Relaxed surfaces of CuPbF4 (I4/mcm)

Miller indices refer to the conventional cell with roughly a = 5.8 Å, c = 10.7 Å. A slab's termination, or an adsorbate's site, needn't be the most stable one. Unless it was free, the lattice is the bulk crystal's, which may come from another functional.

A (101) slab (12 Cu, 48 F and 12 Pb atoms), relaxed in PBEsol with the first 24 atoms held:
72
Lattice="6.714 0 0 -1.8412 10.3437 0 0 0 28.7263" pbc="T T F"
F 4.109 0.156 12.254
F -0.168 5.328 12.254
Cu 3.059 1.713 12.484
Cu -1.218 6.884 12.484
F 2.01 3.269 12.713
F 4.446 8.441 12.713
F 0.392 0.869 13.539
F 2.829 6.041 13.539
Pb -0.298 3.291 13.745
Pb 2.139 8.463 13.745
F 4.109 2.28 13.951
F -0.168 7.451 13.951
F 4.928 5.052 14.777
F 0.65 10.224 14.777
Cu 3.059 4.869 15.006
Cu -1.218 10.041 15.006
F 1.191 4.687 15.234
F 3.628 9.859 15.234
F 6.287 2.287 16.061
F 2.01 7.459 16.061
Pb 3.98 1.276 16.267
Pb -0.298 6.448 16.267
F 3.29 3.698 16.472
F -0.987 8.87 16.472
F 1.331 3.858 7.281
F 3.767 9.03 7.281
Cu 5.046 0.228 8.099
Cu 0.768 5.4 8.099
F 4.534 1.973 8.408
F 5.592 4.85 8.42
F 0.257 7.145 8.408
F 1.314 10.022 8.42
Pb 2.12 2.137 8.706
Pb 4.557 7.309 8.706
F 0.054 0.737 8.765
F 2.49 5.909 8.765
Cu 5.455 3.623 9.896
Cu 1.177 8.795 9.896
F 0.645 3.701 9.95
F 3.081 8.873 9.95
F 3.552 3.659 10.102
F -0.725 8.83 10.102
F 2.012 1.172 11.005
F 4.449 6.344 11.005
Pb 6.428 0.139 11.239
Pb 2.151 5.31 11.239
F 5.52 2.52 11.433
F 1.243 7.692 11.433
F 1.673 1.282 17.266
F 4.109 6.453 17.266
Cu 0.626 2.815 17.535
Cu 3.063 7.987 17.535
F -0.35 4.405 17.811
F 2.086 9.577 17.811
F 4.762 2.028 18.557
F 0.484 7.2 18.557
Pb 4.045 4.42 18.845
Pb -0.232 9.592 18.845
F 1.704 3.304 19.038
F 4.141 8.476 19.038
F 0.099 1.057 19.874
F 2.536 6.229 19.874
Cu 4.932 0.823 20.003
Cu 0.654 5.995 20.003
F 3.038 0.745 20.203
F 5.474 5.917 20.203
F 3.735 3.374 20.986
F -0.543 8.546 20.986
Pb 1.695 2.537 21.204
Pb 4.132 7.709 21.204
F 0.864 4.715 21.342
F 3.3 9.887 21.342

A (211) slab (20 Cu, 80 F and 20 Pb atoms), relaxed in PBEsol:
120
Lattice="10.5063 0 0 0.7488 13.4024 0 0 0 26.8592" pbc="T T F"
F 3.041 11.363 7.788
F 5.512 12.663 7.796
Pb 10.76 4.581 7.931
Pb 11.078 11.217 7.945
F 5.367 6.283 7.994
F 2.504 4.842 8.063
Cu 4.811 10.891 8.06
F 10.15 2.347 8.223
F 10.179 9.135 8.194
F 6.693 10.602 8.283
F 6.535 3.921 8.377
Cu 7.298 12.4 8.548
Cu 7.012 5.691 8.641
F 6.977 0.756 8.73
F 4.41 9.217 8.714
F 0.699 6.787 8.787
F 1.064 13.332 8.891
Pb 3.34 6.765 9.028
F 7.623 7.436 8.97
F 9.057 11.868 9.003
F 3.877 2.444 9.113
Pb 2.852 0.436 9.175
F 8.78 5.157 9.164
Cu 9.786 1.294 9.716
Cu 10.066 7.99 9.679
Pb 6.029 2.496 10.119
F 0.726 4.064 10.141
F 1.062 10.674 10.091
Pb 6.491 8.957 10.319
F 8.618 2.511 10.538
F 4.748 0.121 10.558
F 8.943 9.193 10.64
F 5.217 6.925 10.705
F 1.835 1.75 10.87
Cu 2.423 3.587 10.879
F 2.312 8.467 10.864
Cu 2.744 10.281 10.933
F 2.883 5.425 10.971
F 3.097 12.136 10.991
F 7.035 11.49 11.159
F 9.73 0.273 11.32
F 6.638 4.769 11.263
F 10.15 6.956 11.266
Pb 9.128 4.676 11.577
Pb 9.477 11.407 11.586
F 4.435 9.965 11.701
F 4.044 3.199 11.756
Cu 5.773 12.513 12.138
Cu 5.393 5.812 12.226
F 6.401 1.555 12.712
F 6.858 8.328 12.682
Pb 1.7 6.969 12.82
Pb 1.319 0.213 12.851
F 3.807 0.196 13.102
F 0.67 4.661 13.086
F 0.959 11.322 13.141
F 4.22 6.954 13.176
Cu 8.123 1.329 13.427
F 8.25 6.215 13.387
Cu 8.586 8.069 13.433
F 8.588 12.849 13.382
F 8.461 3.182 13.474
F 8.87 9.951 13.476
F 1.984 2.445 13.682
F 5.996 11.477 13.714
F 5.534 4.739 13.774
F 2.397 9.201 13.761
Pb 4.503 2.431 14.039
Pb 4.885 9.185 14.007
F 10.308 7.843 14.147
F 9.85 1.068 14.178
Cu 0.812 3.587 14.633
Cu 1.18 10.29 14.721
F 2.159 6.203 15.105
F 2.515 12.836 15.158
Pb 7.582 4.722 15.285
Pb 7.98 11.393 15.273
F 6.983 9.121 15.534
F 6.562 2.442 15.592
F 10.074 4.629 15.598
F 10.423 11.317 15.695
F 3.318 3.974 15.885
F 3.856 10.667 15.866
Cu 4.206 12.522 15.927
F 3.888 0.934 15.995
Cu 3.78 5.812 15.979
F 4.369 7.648 15.99
F 7.765 0.202 16.219
F 0.989 2.471 16.153
F 8.091 6.885 16.326
F 1.454 9.284 16.304
Pb 10.217 0.44 16.539
F 5.477 5.332 16.715
Pb 10.681 6.903 16.743
F 5.889 12.131 16.768
Cu 6.92 8.104 17.141
Cu 6.646 1.409 17.181
F 7.931 4.255 17.701
F 2.324 6.959 17.748
Pb 3.352 8.965 17.683
Pb 2.862 2.631 17.828
F 9.072 1.967 17.874
F 8.405 10.933 17.857
F 5.889 9.475 17.96
F 1.8 0.176 18.14
F 5.506 2.614 18.07
F 9.733 8.641 18.134
Cu 9.696 3.706 18.216
Cu 10.162 10.4 18.315
F 10.19 5.472 18.483
F 6.544 7.056 18.635
F 10.769 12.198 18.576
F 6.531 0.266 18.667
F 3.695 4.558 18.79
Cu 2.143 11.908 18.8
F 0.828 3.096 18.862
Pb 5.943 4.818 18.928
Pb 6.382 11.585 18.913
F 1.441 10.137 19.068
F 3.913 11.435 19.075

A (001) slab (8 Cu, 32 F and 8 Pb atoms), relaxed in PBEsol:
48
Lattice="8.0812 0 0 0 8.0889 0 0 0 25.1381" pbc="T T F"
Cu 2.02 2.022 8.215
Cu 6.061 6.067 8.215
F 2.02 0.156 8.374
F 0.162 2.022 8.398
F 3.879 2.022 8.398
F 2.02 3.889 8.374
F 6.061 4.2 8.374
F 4.202 6.067 8.398
F 7.92 6.067 8.398
F 6.061 7.933 8.374
Pb 0 0 9.864
Pb 4.041 0 9.864
Pb 0 4.044 9.864
Pb 4.041 4.044 9.864
F 2.02 0.686 11.245
F 4.721 2.022 11.234
F 7.4 2.022 11.234
F 2.02 3.358 11.245
F 6.061 4.731 11.245
F 0.681 6.067 11.234
F 3.36 6.067 11.234
F 6.061 7.403 11.245
Cu 2.02 2.022 12.578
Cu 6.061 2.022 12.561
Cu 2.02 6.067 12.561
Cu 6.061 6.067 12.578
F 2.02 0.681 13.904
F 4.725 2.022 13.894
F 7.397 2.022 13.894
F 2.02 3.363 13.904
F 6.061 4.726 13.904
F 0.685 6.067 13.894
F 3.356 6.067 13.894
F 6.061 7.408 13.904
Pb 0 0 15.275
Pb 4.041 0 15.275
Pb 0 4.044 15.275
Pb 4.041 4.044 15.275
F 6.061 0.163 16.742
F 6.061 3.881 16.742
F 2.02 4.207 16.742
F 2.02 7.926 16.742
F 4.195 2.022 16.763
F 7.927 2.022 16.763
F 0.154 6.067 16.763
F 3.887 6.067 16.763
Cu 6.061 2.022 16.924
Cu 2.02 6.067 16.924

A (112) slab (8 Cu, 32 F and 8 Pb atoms), relaxed in PBEsol:
48
Lattice="6.714 0 0 0 8.0812 0 0 0 26.8077" pbc="T T F"
F 3.326 2.02 7.378
F 6.269 0.644 8.044
F 6.269 3.397 8.044
F 2.305 6.061 8.012
Pb 3.975 0.11 8.492
Pb 3.975 3.931 8.492
Cu 0.59 6.061 8.583
F 5.492 6.061 8.63
Cu 0.62 2.02 8.708
F 1.742 0.67 9.442
F 1.742 3.37 9.442
F 4.534 2.02 9.931
F 0.829 6.061 10.467
F 3.85 4.701 10.926
F 3.85 7.421 10.926
F 0.017 2.02 11.451
Cu 4.891 6.061 11.736
Pb 1.546 0.002 11.799
Cu 4.872 2.02 11.797
Pb 1.546 4.038 11.799
F 3.019 2.02 12.145
F 5.927 4.701 12.548
F 5.927 7.421 12.548
F 2.218 6.061 13.144
F 5.147 2.02 13.664
F 1.438 0.66 14.26
F 1.438 3.381 14.26
F 4.346 6.061 14.663
Pb 5.819 4.043 15.008
Cu 2.492 6.061 15.011
Pb 5.819 8.079 15.008
Cu 2.473 2.02 15.072
F 0.633 6.061 15.356
F 3.514 0.661 15.882
F 3.514 3.38 15.882
F 6.535 2.02 16.341
F 2.829 6.061 16.877
F 5.623 4.711 17.366
F 5.623 7.411 17.366
Cu 0.03 6.061 18.101
Cu 0.06 2.02 18.225
F 1.872 2.02 18.178
Pb 3.389 4.15 18.315
Pb 3.389 7.971 18.315
F 5.059 2.02 18.795
F 1.096 4.685 18.765
F 1.096 7.437 18.765
F 4.039 6.061 19.429

A (314) slab (16 Cu, 64 F and 16 Pb atoms), relaxed in PBEsol:
96
Lattice="6.714 0 0 -1.8412 17.4043 0 0 0 26.4117" pbc="T T F"
Pb 4.285 15.643 7.434
F 4.751 0.494 7.783
F 5.208 13.615 7.944
F 2.301 14.802 7.87
F 1.149 0.036 8.096
F 2.469 2.454 8.072
F 5.645 7.161 8.231
Cu 2.932 0.576 8.308
F 5.432 4.192 8.386
F 4.555 10.604 8.515
Cu 5.1 8.845 8.675
Pb 6.394 2.131 8.752
Pb 2.149 10.778 8.817
F 1.826 4.974 8.895
F 3.192 8.44 9.138
F 0.125 9.48 9.175
Cu 3.166 3.777 9.311
F 0.558 12.556 9.312
Cu 5.373 12.596 9.523
F 4.24 15.58 9.689
F 3.465 12.612 9.777
F 1.318 16.81 9.792
F 4.268 2.316 9.892
Pb -0.27 5.69 9.887
Pb 1.911 14.459 10.219
F 3.918 4.943 10.634
F 6.343 0.584 10.737
F 0.43 3.293 10.7
Cu 3.125 7.627 10.903
F 5 7.751 10.863
F 1.267 7.574 10.976
Cu -1.303 16.35 10.972
F 2.145 10.455 11.093
F -1.152 11.762 11.222
F -0.434 14.691 11.163
Pb 4.007 0.758 11.775
Pb -0.216 9.445 11.758
F 2.924 15.796 12.211
F -0.168 17.211 12.2
F 2.498 2.695 12.261
F 2.017 12.895 12.283
Cu 0.615 2.648 12.464
Cu 3.141 11.4 12.46
F -0.441 5.419 12.632
F 5.448 2.579 12.685
F 3.157 6.936 12.673
F 4.121 9.796 12.722
Pb 3.999 4.57 13.085
Pb -0.314 13.151 13.329
F -0.438 7.924 13.693
F 0.528 10.785 13.742
F 4.951 15.142 13.729
F 4.126 12.301 13.783
Cu 3.07 15.073 13.949
Cu 0.544 6.321 13.955
F 1.67 4.826 14.133
F 1.187 15.028 14.149
F 3.852 0.512 14.212
F 0.763 1.926 14.201
Pb -0.323 16.963 14.637
Pb 3.9 8.275 14.657
F 4.836 5.958 15.191
F 4.12 3.03 15.252
F 1.538 7.266 15.322
Cu 4.987 1.37 15.442
F 2.418 10.148 15.44
Cu 0.56 10.094 15.512
F 5.399 9.971 15.552
F 3.254 14.427 15.712
F 4.055 17.136 15.674
F -0.231 12.778 15.78
Pb 1.773 3.262 16.196
Pb 3.954 12.03 16.527
F -0.583 15.406 16.522
F 2.366 0.911 16.622
F 0.218 5.108 16.638
F 6.159 2.138 16.725
Cu 5.024 5.123 16.89
F 3.125 5.165 17.102
Cu 0.517 13.943 17.105
F 3.558 8.241 17.242
F 0.492 9.281 17.277
F 1.86 12.749 17.522
Pb 1.534 6.942 17.598
Cu 5.297 8.876 17.738
Pb 4.004 15.589 17.66
F 5.841 7.117 17.898
F 4.969 13.529 18.027
Cu 0.75 17.143 18.104
F 4.754 10.56 18.183
F 4.375 0.279 18.315
F 1.211 15.266 18.346
F 1.38 2.92 18.544
F 5.187 4.103 18.468
F -1.069 17.226 18.63
Pb 6.112 2.076 18.979

A (100) slab (16 Cu, 64 F and 16 Pb atoms), relaxed in PBEsol:
96
Lattice="10.7181 0 0 0 11.434 0 0 0 24.9181" pbc="T T F"
F 4.045 1.096 7.386
F 6.673 1.096 7.386
F 1.315 4.619 7.383
F 9.403 4.619 7.383
F 4.045 6.813 7.386
F 6.673 6.813 7.386
F 1.315 10.336 7.383
F 9.403 10.336 7.383
Cu 5.359 0.103 8.223
Pb 2.678 2.856 8.228
Pb 8.04 2.856 8.228
Cu 0 5.607 8.226
Cu 5.359 5.82 8.223
Pb 2.678 8.573 8.228
Pb 8.04 8.573 8.228
Cu 0 11.324 8.226
F 1.306 0.999 9.106
F 9.412 0.999 9.106
F 4.054 4.711 9.102
F 6.665 4.711 9.102
F 1.306 6.716 9.106
F 9.412 6.716 9.106
F 4.054 10.428 9.102
F 6.665 10.428 9.102
F 4.013 1.964 10.12
F 6.705 1.964 10.12
F 1.346 3.744 10.12
F 9.372 3.744 10.12
F 4.013 7.681 10.12
F 6.705 7.681 10.12
F 1.346 9.461 10.12
F 9.372 9.461 10.12
Pb 2.68 5.712 11.006
Pb 8.039 5.712 11.006
Pb 2.68 11.429 11.006
Pb 8.039 11.429 11.006
Cu 0 2.802 11.066
Cu 5.359 2.904 11.066
Cu 0 8.519 11.066
Cu 5.359 8.621 11.066
F 1.314 1.844 12.031
F 9.404 1.844 12.031
F 4.045 3.861 12.031
F 6.673 3.861 12.031
F 1.314 7.561 12.031
F 9.404 7.561 12.031
F 4.045 9.578 12.031
F 6.673 9.578 12.031
F 4.045 1.001 12.888
F 6.673 1.001 12.888
F 1.314 4.701 12.887
F 9.404 4.701 12.887
F 4.045 6.718 12.888
F 6.673 6.718 12.888
F 1.314 10.418 12.887
F 9.404 10.418 12.887
Cu 5.359 0.043 13.852
Pb 2.68 2.85 13.912
Pb 8.039 2.85 13.912
Cu 0 5.658 13.852
Cu 5.359 5.76 13.852
Pb 2.68 8.567 13.912
Pb 8.039 8.567 13.912
Cu 0 11.375 13.852
F 1.346 0.88 14.798
F 9.372 0.88 14.798
F 4.013 4.818 14.798
F 6.705 4.818 14.798
F 1.346 6.597 14.798
F 9.372 6.597 14.798
F 4.013 10.535 14.798
F 6.705 10.535 14.798
F 4.053 1.846 15.812
F 6.665 1.846 15.812
F 1.306 3.85 15.816
F 9.413 3.85 15.816
F 4.053 7.563 15.812
F 6.665 7.563 15.812
F 1.306 9.567 15.816
F 9.413 9.567 15.816
Cu 0 2.742 16.695
Cu 5.359 2.955 16.692
Pb 2.681 5.706 16.69
Pb 8.037 5.706 16.69
Cu 0 8.459 16.695
Cu 5.359 8.672 16.692
Pb 2.681 11.423 16.69
Pb 8.037 11.423 16.69
F 1.314 1.749 17.532
F 9.404 1.749 17.532
F 4.044 3.942 17.535
F 6.674 3.942 17.535
F 1.314 7.466 17.532
F 9.404 7.466 17.532
F 4.044 9.659 17.535
F 6.674 9.659 17.535

A (213) slab (20 Cu, 80 F and 20 Pb atoms), relaxed in PBEsol with the first 46 atoms held:
120
Lattice="6.714 0 0 -1.8412 25.0887 0 0 0 24.7144" pbc="T T F"
F 3.851 4.466 10.434
F -0.427 17.01 10.434
Cu 4.901 2.949 10.849
Cu 0.623 15.493 10.849
F 5.95 1.432 11.265
F 1.673 13.976 11.265
Pb 1.544 4.901 11.369
Pb 3.98 17.446 11.369
F 0.055 6.929 11.607
F 0.854 11.106 11.623
F 2.491 19.473 11.607
F 3.29 23.65 11.623
F 3.851 9.649 11.814
F -0.427 22.193 11.814
Cu 4.901 6.853 11.889
Cu 0.623 19.398 11.889
F 5.95 4.058 11.965
F 1.673 16.602 11.965
F 2.233 2.601 12.155
F 3.032 6.778 12.172
F 4.67 15.146 12.155
F -1.245 19.322 12.172
Pb 1.544 8.806 12.409
Pb 3.98 21.35 12.409
F 3.851 12.275 12.513
F -0.427 24.819 12.513
Cu 4.901 10.758 12.929
Cu 0.623 23.302 12.929
F 5.95 9.241 13.345
F 1.673 21.785 13.345
Pb 5.821 0.166 13.449
Pb 1.544 12.71 13.449
F 4.332 2.193 13.686
F 5.131 6.37 13.703
F 0.055 14.738 13.686
F 0.854 18.915 13.703
F 1.414 4.914 13.894
F 3.851 17.458 13.894
Cu 2.464 2.118 13.969
F -0.764 11.867 14.044
Cu 4.901 14.663 13.969
F 1.673 24.411 14.044
F 2.233 10.41 14.235
F 4.67 22.955 14.235
F 0.596 2.043 14.252
F 3.032 14.587 14.252
Pb 3.845 1.706 7.298
F 2.512 3.866 7.293
Pb -0.433 14.251 7.298
F 4.948 16.41 7.293
F 5.658 3.39 7.51
F 1.381 15.934 7.511
F 3.435 7.933 7.638
F -0.842 20.477 7.638
Cu 0.755 3.54 7.738
Cu 3.191 16.084 7.738
F 1.679 1.331 7.849
F 4.115 13.875 7.849
F -0.364 6.455 7.917
F 2.072 18.999 7.917
F 0.301 12.222 8.053
F 2.738 24.766 8.053
Pb 4.073 5.849 8.255
Pb -0.205 18.394 8.255
F -0.412 9.08 8.652
F 2.025 21.624 8.652
Cu 0.698 7.619 8.895
Cu 3.134 20.164 8.895
F 1.845 6.156 9.226
Pb 4.035 9.549 9.231
F 4.282 18.701 9.226
Pb -0.242 22.093 9.231
F 2.471 11.679 9.532
F 4.907 24.223 9.532
F 3.888 1.939 9.576
F 0.736 3.328 9.628
F -0.39 14.483 9.576
F 3.172 15.873 9.628
Cu 0.606 11.614 9.804
Cu 3.043 24.158 9.804
F 1.811 8.736 9.929
F 4.248 21.28 9.929
F 4.606 7.32 10.084
F 5.463 11.575 10.129
F 0.328 19.864 10.084
F 1.186 24.12 10.129
Pb 1.471 0.958 10.283
Pb 3.907 13.503 10.283
F 1.24 7.524 14.444
F 3.676 20.068 14.444
Pb 5.842 4.111 14.752
Pb 1.564 16.655 14.752
Cu 2.322 6.092 15.096
Cu 4.758 18.636 15.096
Pb 5.842 7.762 15.517
Pb 1.564 20.306 15.517
F 3.601 4.86 15.551
F -0.677 17.404 15.551
F 4.4 9.905 15.741
F 0.122 22.449 15.741
F 2.544 1.418 15.783
Cu 2.579 9.375 15.797
F 4.98 13.962 15.783
Cu 5.015 21.919 15.797
F 5.6 0.372 16.001
F 1.322 12.917 16.001
F 0.065 5.781 16.145
F 2.501 18.325 16.145
F 3.1 7.521 16.178
F -1.177 20.065 16.178
F 0.785 9.471 16.38
Pb -0.829 11.737 16.383
F 3.221 22.015 16.38
Pb 1.608 24.281 16.383
Cu 0.565 1.196 16.525
Cu 3.001 13.74 16.525
F -0.079 2.884 16.661
F 2.357 15.428 16.661
F 3.698 12.146 17.13
F -0.58 24.691 17.13

A (114) slab (12 Cu, 48 F and 12 Pb atoms), relaxed in PBEsol:
72
Lattice="8.0889 0 0 4.0445 9.6967 0 0 0 27.8187" pbc="T T F"
F 3.078 3.05 7.09
F 8.39 2.475 7.295
Pb 4.096 5.062 7.348
F 6.069 4.068 7.79
F 6.106 9.447 8.145
Cu 1.91 2.175 8.29
Cu 6.83 2.449 8.413
F 6.548 0.574 8.477
F 2.405 5.174 8.816
F 4.952 6.39 9.132
F 3.415 1.8 9.405
Pb 8.091 9.006 9.366
Pb 4.213 8.962 9.505
F 0.723 1.643 9.69
F 7.58 6.691 9.671
F 10.221 7.605 10.036
F 6.118 2.801 10.151
Cu 6.154 5.843 10.511
Cu 10.163 5.811 10.568
F 6.255 8.832 10.947
F 1.975 4.001 11.102
F 4.665 5.178 11.483
F 4.738 0.212 11.55
Pb 4.052 2.696 11.589
F 7.459 0.17 11.672
Pb 8.088 2.681 11.809
F 7.357 5.091 11.776
F 2.1 1.388 12.438
F 10.031 6.371 12.383
Cu 10.084 9.168 12.714
Cu 6.202 9.237 12.801
F 6.021 2.45 13.185
F 6.083 7.382 13.156
F 8.678 8.553 13.823
Pb 4.042 6.036 13.876
Pb 8.092 6.093 13.943
F 11.407 8.449 13.856
F 3.456 3.575 13.992
F 8.816 3.68 13.958
F 6.113 9.681 14.631
F 6.052 4.747 14.662
Cu 5.932 2.893 15.015
Cu 2.05 2.963 15.101
F 5.989 1.044 15.377
F 10.193 5.749 15.438
F 4.777 7.039 16.043
Pb 4.046 9.449 16.006
F 8.719 2.266 16.144
Pb 8.082 9.434 16.228
F 3.351 2.223 16.267
F 7.47 6.953 16.336
F 10.159 8.126 16.705
F 5.878 3.296 16.87
Cu 10.059 6.32 17.25
Cu 5.981 6.288 17.308
F 6.015 9.331 17.664
F 1.912 4.529 17.794
F 7.366 0.788 18.125
F 4.556 5.438 18.147
Pb 7.92 3.167 18.311
F 4.674 0.631 18.412
Pb 4.042 3.123 18.451
F 7.183 5.739 18.686
F 9.726 6.969 18.997
F 1.541 1.86 19.339
Cu 5.303 9.681 19.402
Cu 6.179 0.259 19.528
F 6.027 2.68 19.672
F 6.066 8.062 20.025
Pb 8.039 7.072 20.468
F 11.833 9.655 20.522
F 9.055 9.083 20.73
